Relaxed structures: Fm-3m Ag(100) on P-6m2 MoP(10-10)

5 cells of Ag(100) on 4 of MoP(10-10), with [031] along [0001]; the film is strained by +0.1% and −1.5% in the plane and +1.0% along its normal. The learned potential PET-MAD placed the film on the substrate, for up to three pairs of terminations. DFT then relaxed up to 6 Å on each side of the interface, with the rest of the substrate held and the rest of the film rigid, and the same atoms of each slab alone.

The strained slab of Fm-3m Ag(100) alone (Ag30), relaxed in r2SCAN+rVV10:
30
Lattice="6.3599 0 0 0 6.4584 0 0 0 24" pbc="T T F"
Ag 3.433 1.015 6.871
Ag 5.977 2.307 6.871
Ag 2.161 3.599 6.871
Ag 4.705 4.89 6.871
Ag 0.889 6.182 6.871
Ag 5.343 0.369 8.9
Ag 1.527 1.66 8.9
Ag 4.071 2.952 8.9
Ag 0.255 4.244 8.9
Ag 2.799 5.535 8.9
Ag 3.436 1.014 10.969
Ag 5.981 2.306 10.969
Ag 2.165 3.598 10.969
Ag 4.708 4.889 10.969
Ag 0.893 6.181 10.969
Ag 5.346 0.369 13.031
Ag 1.53 1.661 13.031
Ag 4.074 2.952 13.031
Ag 0.258 4.244 13.031
Ag 2.802 5.536 13.031
Ag 3.434 1.012 15.1
Ag 5.978 2.304 15.1
Ag 2.162 3.595 15.1
Ag 4.706 4.887 15.1
Ag 0.89 6.179 15.1
Ag 5.341 0.367 17.129
Ag 1.525 1.659 17.129
Ag 4.069 2.951 17.129
Ag 0.253 4.242 17.129
Ag 2.797 5.534 17.129
